Relaxed structures from a DFT study of SiH3Cl adsorbed on bare TiN(100)

They can include metastable forms and reference structures, such as a clean host or a free molecule. Learned potentials proposed many of the starting structures, and made any amorphous part.

A slab (ClH3N52SiTi52), relaxed in r2SCAN+rVV10 with the first 52 atoms held:
109
Lattice="10.77 0 0 0 10.77 0 0 0 23" pbc="T T F"
N 0 0 5
Ti 2.071 0.414 5
N 4.142 0.828 5
Ti 6.213 1.243 5
N 8.285 1.657 5
Ti 10.356 2.071 5
N 1.657 2.485 5
Ti 3.728 2.9 5
N 5.799 3.314 5
Ti 7.87 3.728 5
N 9.941 4.142 5
Ti 1.243 4.557 5
N 3.314 4.971 5
Ti 5.385 5.385 5
N 7.456 5.799 5
Ti 9.527 6.213 5
N 0.828 6.628 5
Ti 2.9 7.042 5
N 4.971 7.456 5
Ti 7.042 7.87 5
N 9.113 8.285 5
Ti 0.414 8.699 5
N 2.485 9.113 5
Ti 4.557 9.527 5
N 6.628 9.941 5
Ti 8.699 10.356 5
Ti 0 0 7.112
N 2.071 0.414 7.112
Ti 4.142 0.828 7.112
N 6.213 1.243 7.112
Ti 8.285 1.657 7.112
N 10.356 2.071 7.112
Ti 1.657 2.485 7.112
N 3.728 2.9 7.112
Ti 5.799 3.314 7.112
N 7.87 3.728 7.112
Ti 9.941 4.142 7.112
N 1.243 4.557 7.112
Ti 3.314 4.971 7.112
N 5.385 5.385 7.112
Ti 7.456 5.799 7.112
N 9.527 6.213 7.112
Ti 0.828 6.628 7.112
N 2.9 7.042 7.112
Ti 4.971 7.456 7.112
N 7.042 7.87 7.112
Ti 9.113 8.285 7.112
N 0.414 8.699 7.112
Ti 2.485 9.113 7.112
N 4.557 9.527 7.112
Ti 6.628 9.941 7.112
N 8.699 10.356 7.112
Ti 2.053 0.4 9.225
N 4.138 0.829 9.233
Ti 6.217 1.252 9.21
N 8.286 1.655 9.235
Ti 10.357 2.047 9.22
N 1.657 2.486 9.236
Ti 3.737 2.898 9.213
N 5.8 3.314 9.232
Ti 7.863 3.728 9.212
N 9.941 4.138 9.235
Ti 1.243 4.57 9.223
N 3.313 4.971 9.235
Ti 5.383 5.376 9.211
N 7.46 5.801 9.234
Ti 9.543 6.228 9.23
N 0.826 6.631 9.227
Ti 2.877 7.043 9.232
N 4.97 7.456 9.236
Ti 7.052 7.87 9.223
N 9.114 8.288 9.242
N 2.484 9.111 9.241
Ti 4.544 9.53 9.223
N 6.628 9.943 9.235
Ti 8.724 10.355 9.227
Ti 0.414 8.703 9.27
N 0.003 10.765 9.263
Ti 4.143 0.847 11.221
Ti 8.268 1.652 11.228
Ti 1.667 2.508 11.227
Ti 5.801 3.315 11.226
Ti 9.93 4.118 11.222
Ti 3.332 4.971 11.226
Ti 7.46 5.786 11.223
Ti 4.991 7.447 11.224
Ti 9.004 8.284 11.24
Ti 2.59 9.134 11.24
Ti 6.602 9.952 11.222
N 2.091 0.422 11.344
Ti 0.842 6.505 11.268
N 8.678 10.358 11.345
Ti 10.758 0.124 11.362
N 6.212 1.251 11.372
N 10.346 2.097 11.354
N 3.738 2.901 11.371
N 7.862 3.729 11.372
N 1.252 4.535 11.386
N 5.387 5.378 11.375
N 9.513 6.209 11.363
N 2.913 7.04 11.364
N 7.032 7.867 11.386
N 4.564 9.535 11.387
N 0.415 8.693 11.548
H 0.786 6.814 13.208
Si 0.483 8.356 13.259
Cl 10.756 0.097 13.816
H 9.937 8.226 13.944
H 1.752 8.734 13.94

A slab (ClH3N52SiTi52), relaxed in r2SCAN+rVV10 with the first 52 atoms held:
109
Lattice="10.77 0 0 0 10.77 0 0 0 23" pbc="T T F"
N 0 0 5
Ti 2.071 0.414 5
N 4.142 0.828 5
Ti 6.213 1.243 5
N 8.285 1.657 5
Ti 10.356 2.071 5
N 1.657 2.485 5
Ti 3.728 2.9 5
N 5.799 3.314 5
Ti 7.87 3.728 5
N 9.941 4.142 5
Ti 1.243 4.557 5
N 3.314 4.971 5
Ti 5.385 5.385 5
N 7.456 5.799 5
Ti 9.527 6.213 5
N 0.828 6.628 5
Ti 2.9 7.042 5
N 4.971 7.456 5
Ti 7.042 7.87 5
N 9.113 8.285 5
Ti 0.414 8.699 5
N 2.485 9.113 5
Ti 4.557 9.527 5
N 6.628 9.941 5
Ti 8.699 10.356 5
Ti 0 0 7.112
N 2.071 0.414 7.112
Ti 4.142 0.828 7.112
N 6.213 1.243 7.112
Ti 8.285 1.657 7.112
N 10.356 2.071 7.112
Ti 1.657 2.485 7.112
N 3.728 2.9 7.112
Ti 5.799 3.314 7.112
N 7.87 3.728 7.112
Ti 9.941 4.142 7.112
N 1.243 4.557 7.112
Ti 3.314 4.971 7.112
N 5.385 5.385 7.112
Ti 7.456 5.799 7.112
N 9.527 6.213 7.112
Ti 0.828 6.628 7.112
N 2.9 7.042 7.112
Ti 4.971 7.456 7.112
N 7.042 7.87 7.112
Ti 9.113 8.285 7.112
N 0.414 8.699 7.112
Ti 2.485 9.113 7.112
N 4.557 9.527 7.112
Ti 6.628 9.941 7.112
N 8.699 10.356 7.112
Ti 2.056 0.399 9.23
N 4.138 0.827 9.234
Ti 6.215 1.252 9.211
N 8.286 1.657 9.235
Ti 10.355 2.058 9.223
N 1.657 2.49 9.235
Ti 3.736 2.899 9.212
N 5.798 3.314 9.232
Ti 7.861 3.729 9.213
N 9.941 4.142 9.236
Ti 1.242 4.581 9.22
N 3.312 4.972 9.235
Ti 5.381 5.376 9.21
N 7.46 5.799 9.233
Ti 9.546 6.228 9.225
Ti 2.874 7.043 9.227
N 4.971 7.455 9.235
Ti 7.055 7.868 9.223
N 9.114 8.287 9.242
N 2.485 9.11 9.242
Ti 4.546 9.528 9.223
N 6.628 9.942 9.236
Ti 8.721 10.355 9.232
N 0.003 10.767 9.226
N 0.825 6.633 9.264
Ti 0.415 8.695 9.27
Ti 4.139 0.842 11.223
Ti 8.267 1.658 11.226
Ti 1.669 2.51 11.222
Ti 5.797 3.313 11.226
Ti 9.931 4.121 11.227
Ti 3.33 4.976 11.228
Ti 7.455 5.78 11.221
Ti 4.997 7.445 11.222
Ti 9.008 8.263 11.241
Ti 2.595 9.114 11.24
Ti 6.607 9.951 11.224
Ti 10.756 0.124 11.266
N 9.507 6.207 11.343
N 2.921 7.041 11.345
N 2.085 0.419 11.362
N 6.211 1.249 11.374
N 10.347 2.093 11.386
N 3.736 2.899 11.371
N 7.86 3.727 11.371
N 1.253 4.53 11.351
N 5.386 5.377 11.372
Ti 0.841 6.503 11.366
N 7.035 7.863 11.387
N 4.566 9.531 11.386
N 8.685 10.358 11.364
N 0.413 8.706 11.551
H 0.043 10.589 13.21
Si 0.346 9.049 13.26
Cl 0.845 6.52 13.818
H 9.856 8.659 13.949
H 1.661 9.165 13.948

A slab (ClH3N52SiTi52), relaxed in r2SCAN+rVV10 with the first 52 atoms held:
109
Lattice="10.77 0 0 0 10.77 0 0 0 23" pbc="T T F"
N 0 0 5
Ti 2.071 0.414 5
N 4.142 0.828 5
Ti 6.213 1.243 5
N 8.285 1.657 5
Ti 10.356 2.071 5
N 1.657 2.485 5
Ti 3.728 2.9 5
N 5.799 3.314 5
Ti 7.87 3.728 5
N 9.941 4.142 5
Ti 1.243 4.557 5
N 3.314 4.971 5
Ti 5.385 5.385 5
N 7.456 5.799 5
Ti 9.527 6.213 5
N 0.828 6.628 5
Ti 2.9 7.042 5
N 4.971 7.456 5
Ti 7.042 7.87 5
N 9.113 8.285 5
Ti 0.414 8.699 5
N 2.485 9.113 5
Ti 4.557 9.527 5
N 6.628 9.941 5
Ti 8.699 10.356 5
Ti 0 0 7.112
N 2.071 0.414 7.112
Ti 4.142 0.828 7.112
N 6.213 1.243 7.112
Ti 8.285 1.657 7.112
N 10.356 2.071 7.112
Ti 1.657 2.485 7.112
N 3.728 2.9 7.112
Ti 5.799 3.314 7.112
N 7.87 3.728 7.112
Ti 9.941 4.142 7.112
N 1.243 4.557 7.112
Ti 3.314 4.971 7.112
N 5.385 5.385 7.112
Ti 7.456 5.799 7.112
N 9.527 6.213 7.112
Ti 0.828 6.628 7.112
N 2.9 7.042 7.112
Ti 4.971 7.456 7.112
N 7.042 7.87 7.112
Ti 9.113 8.285 7.112
N 0.414 8.699 7.112
Ti 2.485 9.113 7.112
N 4.557 9.527 7.112
Ti 6.628 9.941 7.112
N 8.699 10.356 7.112
N 10.769 0 9.239
Ti 2.071 0.419 9.216
N 4.142 0.828 9.236
Ti 6.212 1.237 9.222
N 8.284 1.658 9.238
Ti 10.359 2.07 9.214
N 1.655 2.487 9.236
Ti 3.723 2.9 9.216
N 5.799 3.313 9.24
Ti 7.868 3.746 9.225
N 9.939 4.145 9.241
Ti 1.238 4.553 9.215
N 3.315 4.972 9.237
Ti 5.399 5.393 9.23
N 7.455 5.796 9.223
Ti 9.508 6.226 9.241
N 0.827 6.628 9.242
Ti 2.906 7.042 9.221
N 4.975 7.457 9.241
N 9.117 8.283 9.224
Ti 0.398 8.698 9.226
N 2.483 9.113 9.237
Ti 4.566 9.525 9.223
N 6.631 9.939 9.241
Ti 8.699 10.336 9.23
Ti 7.057 7.86 9.28
Ti 0 0.013 11.23
Ti 4.131 0.825 11.227
Ti 8.29 1.67 11.226
Ti 1.654 2.489 11.229
Ti 5.792 3.297 11.23
Ti 9.947 4.143 11.232
Ti 3.317 4.965 11.227
Ti 0.842 6.622 11.232
Ti 4.907 7.456 11.234
Ti 2.47 9.118 11.227
Ti 6.614 10.002 11.235
Ti 7.449 5.741 11.271
Ti 9.167 8.304 11.271
N 2.069 0.42 11.375
N 6.207 1.245 11.383
N 10.359 2.073 11.374
N 3.721 2.898 11.374
N 7.871 3.716 11.379
N 1.243 4.553 11.374
N 5.364 5.38 11.366
N 9.543 6.204 11.358
N 2.896 7.042 11.384
N 0.425 8.707 11.38
N 4.552 9.531 11.377
N 8.695 10.375 11.366
N 7.051 7.864 11.469
H 7.321 6.059 13.204
H 8.823 8.302 13.205
Si 7.479 7.577 13.375
H 6.285 8.375 13.774
Cl 8.091 7.167 15.418

A slab (ClH3N52SiTi52), relaxed in r2SCAN+rVV10 with the first 52 atoms held:
109
Lattice="10.77 0 0 0 10.77 0 0 0 23" pbc="T T F"
N 0 0 5
Ti 2.071 0.414 5
N 4.142 0.828 5
Ti 6.213 1.243 5
N 8.285 1.657 5
Ti 10.356 2.071 5
N 1.657 2.485 5
Ti 3.728 2.9 5
N 5.799 3.314 5
Ti 7.87 3.728 5
N 9.941 4.142 5
Ti 1.243 4.557 5
N 3.314 4.971 5
Ti 5.385 5.385 5
N 7.456 5.799 5
Ti 9.527 6.213 5
N 0.828 6.628 5
Ti 2.9 7.042 5
N 4.971 7.456 5
Ti 7.042 7.87 5
N 9.113 8.285 5
Ti 0.414 8.699 5
N 2.485 9.113 5
Ti 4.557 9.527 5
N 6.628 9.941 5
Ti 8.699 10.356 5
Ti 0 0 7.112
N 2.071 0.414 7.112
Ti 4.142 0.828 7.112
N 6.213 1.243 7.112
Ti 8.285 1.657 7.112
N 10.356 2.071 7.112
Ti 1.657 2.485 7.112
N 3.728 2.9 7.112
Ti 5.799 3.314 7.112
N 7.87 3.728 7.112
Ti 9.941 4.142 7.112
N 1.243 4.557 7.112
Ti 3.314 4.971 7.112
N 5.385 5.385 7.112
Ti 7.456 5.799 7.112
N 9.527 6.213 7.112
Ti 0.828 6.628 7.112
N 2.9 7.042 7.112
Ti 4.971 7.456 7.112
N 7.042 7.87 7.112
Ti 9.113 8.285 7.112
N 0.414 8.699 7.112
Ti 2.485 9.113 7.112
N 4.557 9.527 7.112
Ti 6.628 9.941 7.112
N 8.699 10.356 7.112
Ti 2.069 0.405 9.223
N 4.141 0.829 9.236
Ti 6.214 1.248 9.216
N 8.286 1.655 9.237
Ti 10.356 2.064 9.221
N 1.657 2.488 9.237
Ti 3.733 2.9 9.216
N 5.801 3.316 9.236
Ti 7.867 3.732 9.215
N 9.941 4.144 9.242
Ti 1.242 4.572 9.226
N 3.314 4.972 9.238
Ti 5.384 5.381 9.214
N 7.459 5.802 9.241
Ti 9.54 6.232 9.241
N 0.827 6.624 9.223
Ti 2.88 7.042 9.23
N 4.971 7.456 9.238
Ti 7.06 7.873 9.225
N 9.11 8.285 9.223
N 2.482 9.109 9.241
Ti 4.551 9.529 9.222
N 6.627 9.942 9.239
Ti 8.706 10.342 9.23
N 0.001 10.766 9.241
Ti 0.404 8.683 9.28
Ti 0 0.063 11.234
Ti 4.138 0.84 11.227
Ti 8.278 1.654 11.226
Ti 1.661 2.5 11.227
Ti 5.803 3.316 11.229
Ti 9.936 4.128 11.232
Ti 3.327 4.971 11.229
Ti 7.457 5.794 11.232
Ti 4.984 7.451 11.226
Ti 2.546 9.126 11.235
Ti 6.61 9.948 11.23
Ti 0.848 6.573 11.271
Ti 9.054 8.292 11.27
N 2.075 0.418 11.378
N 6.212 1.249 11.374
N 10.355 2.075 11.384
N 3.734 2.901 11.375
N 7.867 3.728 11.374
N 1.251 4.545 11.379
N 5.387 5.382 11.374
N 9.518 6.197 11.358
N 2.918 7.045 11.366
N 7.03 7.869 11.379
N 4.559 9.534 11.383
N 8.693 10.376 11.366
N 0.408 8.69 11.47
H 0.847 6.915 13.204
H 9.369 8.422 13.203
Si 0.116 8.254 13.376
H 0.914 9.445 13.784
Cl 10.461 7.622 15.409

A slab (ClH3N52SiTi52), relaxed in r2SCAN+rVV10 with the first 52 atoms held:
109
Lattice="10.77 0 0 0 10.77 0 0 0 23" pbc="T T F"
N 0 0 5
Ti 2.071 0.414 5
N 4.142 0.828 5
Ti 6.213 1.243 5
N 8.285 1.657 5
Ti 10.356 2.071 5
N 1.657 2.485 5
Ti 3.728 2.9 5
N 5.799 3.314 5
Ti 7.87 3.728 5
N 9.941 4.142 5
Ti 1.243 4.557 5
N 3.314 4.971 5
Ti 5.385 5.385 5
N 7.456 5.799 5
Ti 9.527 6.213 5
N 0.828 6.628 5
Ti 2.9 7.042 5
N 4.971 7.456 5
Ti 7.042 7.87 5
N 9.113 8.285 5
Ti 0.414 8.699 5
N 2.485 9.113 5
Ti 4.557 9.527 5
N 6.628 9.941 5
Ti 8.699 10.356 5
Ti 0 0 7.112
N 2.071 0.414 7.112
Ti 4.142 0.828 7.112
N 6.213 1.243 7.112
Ti 8.285 1.657 7.112
N 10.356 2.071 7.112
Ti 1.657 2.485 7.112
N 3.728 2.9 7.112
Ti 5.799 3.314 7.112
N 7.87 3.728 7.112
Ti 9.941 4.142 7.112
N 1.243 4.557 7.112
Ti 3.314 4.971 7.112
N 5.385 5.385 7.112
Ti 7.456 5.799 7.112
N 9.527 6.213 7.112
Ti 0.828 6.628 7.112
N 2.9 7.042 7.112
Ti 4.971 7.456 7.112
N 7.042 7.87 7.112
Ti 9.113 8.285 7.112
N 0.414 8.699 7.112
Ti 2.485 9.113 7.112
N 4.557 9.527 7.112
Ti 6.628 9.941 7.112
N 8.699 10.356 7.112
N 0 -0.001 9.235
Ti 2.072 0.423 9.213
N 4.142 0.824 9.233
Ti 6.211 1.23 9.223
N 8.285 1.656 9.236
Ti 10.365 2.069 9.211
N 1.657 2.486 9.232
Ti 3.719 2.903 9.21
N 5.798 3.314 9.235
Ti 7.87 3.738 9.223
N 9.94 4.146 9.234
Ti 1.242 4.549 9.212
N 3.315 4.972 9.235
Ti 5.385 5.41 9.227
N 7.452 5.8 9.242
Ti 9.512 6.229 9.23
N 0.833 6.628 9.235
Ti 2.924 7.043 9.22
N 9.11 8.282 9.227
Ti 0.401 8.699 9.223
N 2.485 9.114 9.236
Ti 4.571 9.509 9.225
N 6.63 9.94 9.241
Ti 8.697 10.333 9.232
N 4.976 7.459 9.264
Ti 7.038 7.87 9.271
Ti 0 0.018 11.226
Ti 4.123 0.829 11.221
Ti 8.294 1.678 11.224
Ti 1.656 2.487 11.226
Ti 5.788 3.288 11.222
Ti 9.955 4.146 11.223
Ti 3.318 4.955 11.228
Ti 7.457 5.69 11.24
Ti 0.853 6.616 11.222
Ti 2.463 9.124 11.227
Ti 6.606 10.046 11.24
N 5.383 5.364 11.345
Ti 9.236 8.298 11.267
N 4.549 9.547 11.344
N 2.07 0.424 11.371
N 6.206 1.25 11.386
N 10.362 2.073 11.375
N 3.719 2.898 11.372
N 7.874 3.718 11.386
N 1.242 4.549 11.371
N 9.532 6.199 11.363
N 2.873 7.032 11.353
Ti 4.846 7.443 11.364
N 0.436 8.708 11.386
N 8.701 10.369 11.364
N 7.048 7.872 11.548
H 8.929 8.242 13.21
Si 7.387 7.939 13.259
Cl 4.868 7.441 13.817
H 7.51 6.623 13.944
H 7.005 9.205 13.942

A slab (ClH3N52SiTi52), relaxed in rev-vdW-DF2 with the first 52 atoms held:
109
Lattice="10.7851 0 0 0 10.7851 0 0 0 23.0322" pbc="T T F"
N 0 0 5.007
Ti 2.074 0.415 5.007
N 4.148 0.829 5.007
Ti 6.222 1.245 5.007
N 8.297 1.659 5.007
Ti 10.37 2.074 5.007
N 1.659 2.489 5.007
Ti 3.733 2.904 5.007
N 5.807 3.319 5.007
Ti 7.881 3.733 5.007
N 9.955 4.148 5.007
Ti 1.245 4.563 5.007
N 3.319 4.978 5.007
Ti 5.393 5.393 5.007
N 7.466 5.807 5.007
Ti 9.54 6.222 5.007
N 0.829 6.637 5.007
Ti 2.904 7.052 5.007
N 4.978 7.466 5.007
Ti 7.052 7.881 5.007
N 9.126 8.297 5.007
Ti 0.415 8.711 5.007
N 2.489 9.126 5.007
Ti 4.563 9.54 5.007
N 6.637 9.955 5.007
Ti 8.711 10.37 5.007
Ti 0 0 7.122
N 2.074 0.415 7.122
Ti 4.148 0.829 7.122
N 6.222 1.245 7.122
Ti 8.297 1.659 7.122
N 10.37 2.074 7.122
Ti 1.659 2.489 7.122
N 3.733 2.904 7.122
Ti 5.807 3.319 7.122
N 7.881 3.733 7.122
Ti 9.955 4.148 7.122
N 1.245 4.563 7.122
Ti 3.319 4.978 7.122
N 5.393 5.393 7.122
Ti 7.466 5.807 7.122
N 9.54 6.222 7.122
Ti 0.829 6.637 7.122
N 2.904 7.052 7.122
Ti 4.978 7.466 7.122
N 7.052 7.881 7.122
Ti 9.126 8.297 7.122
N 0.415 8.711 7.122
Ti 2.489 9.126 7.122
N 4.563 9.54 7.122
Ti 6.637 9.955 7.122
N 8.711 10.37 7.122
Ti 2.074 0.418 9.225
N 4.148 0.829 9.249
Ti 6.221 1.24 9.23
Ti 10.373 2.073 9.224
N 1.657 2.49 9.25
Ti 3.729 2.904 9.225
Ti 7.879 3.75 9.235
Ti 1.241 4.561 9.225
Ti 5.406 5.399 9.239
N 7.466 5.804 9.233
Ti 2.909 7.052 9.229
N 9.13 8.295 9.233
Ti 0.4 8.709 9.236
Ti 4.571 9.539 9.231
Ti 8.712 10.352 9.239
N -0.001 0 9.252
N 8.296 1.66 9.251
N 5.807 3.317 9.253
N 9.953 4.151 9.254
N 3.32 4.979 9.25
Ti 9.522 6.234 9.25
N 0.828 6.637 9.255
N 4.981 7.467 9.253
Ti 7.069 7.87 9.291
N 2.486 9.126 9.251
N 6.64 9.953 9.253
Ti 0.001 0.012 11.244
Ti 4.137 0.826 11.242
Ti 8.301 1.67 11.24
Ti 1.657 2.493 11.243
Ti 5.801 3.303 11.245
Ti 9.961 4.148 11.246
Ti 3.321 4.972 11.241
Ti 0.841 6.631 11.247
Ti 4.921 7.466 11.247
Ti 2.476 9.13 11.242
Ti 6.624 10.01 11.247
Ti 7.461 5.756 11.281
Ti 9.173 8.314 11.282
N 2.072 0.42 11.39
N 6.216 1.246 11.396
N 10.373 2.076 11.389
N 3.728 2.902 11.389
N 7.882 3.722 11.393
N 1.244 4.56 11.389
N 5.373 5.388 11.382
N 9.555 6.213 11.376
N 2.901 7.052 11.397
N 0.426 8.719 11.393
N 4.559 9.544 11.393
N 8.707 10.388 11.382
N 7.058 7.877 11.486
H 7.339 6.042 13.224
H 8.862 8.316 13.225
Si 7.533 7.558 13.429
H 6.34 8.357 13.845
Cl 8.214 7.103 15.445

A slab (ClH3N52SiTi52), relaxed in vdW-DF2 with the first 52 atoms held:
109
Lattice="11.0371 0 0 0 11.0371 0 0 0 23.5704" pbc="T T F"
N 0 0 5.124
Ti 2.122 0.424 5.124
N 4.245 0.849 5.124
Ti 6.367 1.274 5.124
N 8.491 1.698 5.124
Ti 10.613 2.122 5.124
N 1.698 2.547 5.124
Ti 3.821 2.972 5.124
N 5.943 3.396 5.124
Ti 8.065 3.821 5.124
N 10.188 4.245 5.124
Ti 1.274 4.67 5.124
N 3.396 5.094 5.124
Ti 5.519 5.519 5.124
N 7.641 5.943 5.124
Ti 9.763 6.367 5.124
N 0.849 6.792 5.124
Ti 2.972 7.217 5.124
N 5.094 7.641 5.124
Ti 7.217 8.065 5.124
N 9.339 8.491 5.124
Ti 0.424 8.915 5.124
N 2.547 9.339 5.124
Ti 4.67 9.763 5.124
N 6.792 10.188 5.124
Ti 8.915 10.613 5.124
Ti 0 0 7.288
N 2.122 0.424 7.288
Ti 4.245 0.849 7.288
N 6.367 1.274 7.288
Ti 8.491 1.698 7.288
N 10.613 2.122 7.288
Ti 1.698 2.547 7.288
N 3.821 2.972 7.288
Ti 5.943 3.396 7.288
N 8.065 3.821 7.288
Ti 10.188 4.245 7.288
N 1.274 4.67 7.288
Ti 3.396 5.094 7.288
N 5.519 5.519 7.288
Ti 7.641 5.943 7.288
N 9.763 6.367 7.288
Ti 0.849 6.792 7.288
N 2.972 7.217 7.288
Ti 5.094 7.641 7.288
N 7.217 8.065 7.288
Ti 9.339 8.491 7.288
N 0.424 8.915 7.288
Ti 2.547 9.339 7.288
N 4.67 9.763 7.288
Ti 6.792 10.188 7.288
N 8.915 10.613 7.288
Ti 2.122 0.425 9.447
Ti 6.368 1.274 9.447
Ti 10.613 2.121 9.446
Ti 3.82 2.972 9.447
Ti 1.272 4.669 9.447
Ti 2.972 7.217 9.445
Ti 4.671 9.764 9.447
N -0.001 0 9.48
N 4.245 0.849 9.479
N 8.49 1.698 9.481
N 1.698 2.547 9.479
N 5.943 3.396 9.48
Ti 8.064 3.828 9.454
N 10.187 4.246 9.48
N 3.397 5.095 9.48
Ti 5.525 5.52 9.455
N 7.641 5.942 9.473
Ti 9.756 6.373 9.46
N 0.848 6.792 9.48
N 5.095 7.642 9.479
Ti 7.225 8.06 9.467
N 9.34 8.49 9.473
Ti 0.417 8.914 9.454
N 2.546 9.339 9.48
N 6.793 10.188 9.479
Ti 8.915 10.605 9.454
Ti 0.001 0.005 11.516
Ti 4.241 0.847 11.514
Ti 8.491 1.7 11.515
Ti 1.699 2.549 11.515
Ti 5.941 3.39 11.516
Ti 10.192 4.242 11.514
Ti 3.398 5.093 11.515
Ti 7.638 5.933 11.529
Ti 0.856 6.789 11.514
Ti 5.081 7.644 11.512
Ti 9.348 8.495 11.529
Ti 2.542 9.34 11.515
Ti 6.787 10.199 11.512
N 9.77 6.363 11.64
N 2.122 0.426 11.651
N 6.366 1.274 11.652
N 10.614 2.123 11.651
N 3.819 2.971 11.651
N 8.066 3.816 11.653
N 1.275 4.668 11.651
N 5.513 5.518 11.653
N 2.971 7.217 11.652
N 7.212 8.069 11.663
N 0.429 8.916 11.652
N 4.668 9.765 11.652
N 8.913 10.617 11.653
H 7.754 6.23 13.936
H 9.121 8.273 13.934
Si 8.024 7.529 14.6
H 6.804 8.345 14.719
Cl 8.715 7.069 16.522

A slab (ClH3N52SiTi52), relaxed in RPBE with the first 52 atoms held:
109
Lattice="10.896 0 0 0 10.896 0 0 0 23.2691" pbc="T T F"
N 0 0 5.058
Ti 2.095 0.419 5.058
N 4.191 0.838 5.058
Ti 6.286 1.258 5.058
N 8.382 1.676 5.058
Ti 10.477 2.095 5.058
N 1.676 2.514 5.058
Ti 3.772 2.934 5.058
N 5.867 3.353 5.058
Ti 7.962 3.772 5.058
N 10.057 4.191 5.058
Ti 1.258 4.61 5.058
N 3.353 5.029 5.058
Ti 5.448 5.448 5.058
N 7.543 5.867 5.058
Ti 9.639 6.286 5.058
N 0.838 6.706 5.058
Ti 2.934 7.124 5.058
N 5.029 7.543 5.058
Ti 7.124 7.962 5.058
N 9.22 8.382 5.058
Ti 0.419 8.801 5.058
N 2.514 9.22 5.058
Ti 4.61 9.639 5.058
N 6.706 10.057 5.058
Ti 8.801 10.477 5.058
Ti 0 0 7.195
N 2.095 0.419 7.195
Ti 4.191 0.838 7.195
N 6.286 1.258 7.195
Ti 8.382 1.676 7.195
N 10.477 2.095 7.195
Ti 1.676 2.514 7.195
N 3.772 2.934 7.195
Ti 5.867 3.353 7.195
N 7.962 3.772 7.195
Ti 10.057 4.191 7.195
N 1.258 4.61 7.195
Ti 3.353 5.029 7.195
N 5.448 5.448 7.195
Ti 7.543 5.867 7.195
N 9.639 6.286 7.195
Ti 0.838 6.706 7.195
N 2.934 7.124 7.195
Ti 5.029 7.543 7.195
N 7.124 7.962 7.195
Ti 9.22 8.382 7.195
N 0.419 8.801 7.195
Ti 2.514 9.22 7.195
N 4.61 9.639 7.195
Ti 6.706 10.057 7.195
N 8.801 10.477 7.195
N 10.894 0 9.344
Ti 2.095 0.423 9.323
N 4.19 0.837 9.341
Ti 6.285 1.252 9.328
N 8.382 1.678 9.343
Ti 10.481 2.094 9.321
N 1.675 2.516 9.341
Ti 3.766 2.934 9.323
N 5.867 3.352 9.345
Ti 7.96 3.791 9.333
N 10.056 4.194 9.346
Ti 1.254 4.606 9.322
N 3.355 5.03 9.342
Ti 5.463 5.456 9.339
N 7.543 5.865 9.334
N 0.837 6.705 9.347
Ti 2.94 7.124 9.327
N 5.033 7.545 9.348
N 9.223 8.38 9.334
Ti 0.402 8.799 9.335
N 2.511 9.219 9.343
Ti 4.619 9.636 9.331
N 6.709 10.055 9.348
Ti 8.8 10.457 9.339
Ti 9.619 6.299 9.35
Ti 7.142 7.951 9.391
Ti 4.177 0.833 11.348
Ti 8.389 1.691 11.346
Ti 1.675 2.518 11.349
Ti 3.357 5.021 11.347
Ti 2.498 9.225 11.347
Ti 0 0.015 11.35
Ti 5.859 3.333 11.351
Ti 10.066 4.191 11.351
Ti 7.537 5.81 11.397
Ti 0.855 6.697 11.352
Ti 4.965 7.544 11.357
Ti 9.273 8.398 11.398
Ti 6.693 10.12 11.357
N 2.093 0.424 11.513
N 6.28 1.258 11.521
N 10.481 2.098 11.513
N 3.765 2.931 11.512
N 7.964 3.761 11.516
N 1.258 4.606 11.512
N 5.427 5.441 11.505
N 9.658 6.275 11.494
N 2.932 7.124 11.521
N 0.43 8.809 11.517
N 4.604 9.643 11.515
N 8.798 10.497 11.504
N 7.13 7.958 11.631
H 7.432 6.117 13.386
H 8.947 8.379 13.386
Si 7.614 7.634 13.591
H 6.424 8.43 14.021
Cl 8.284 7.185 15.639
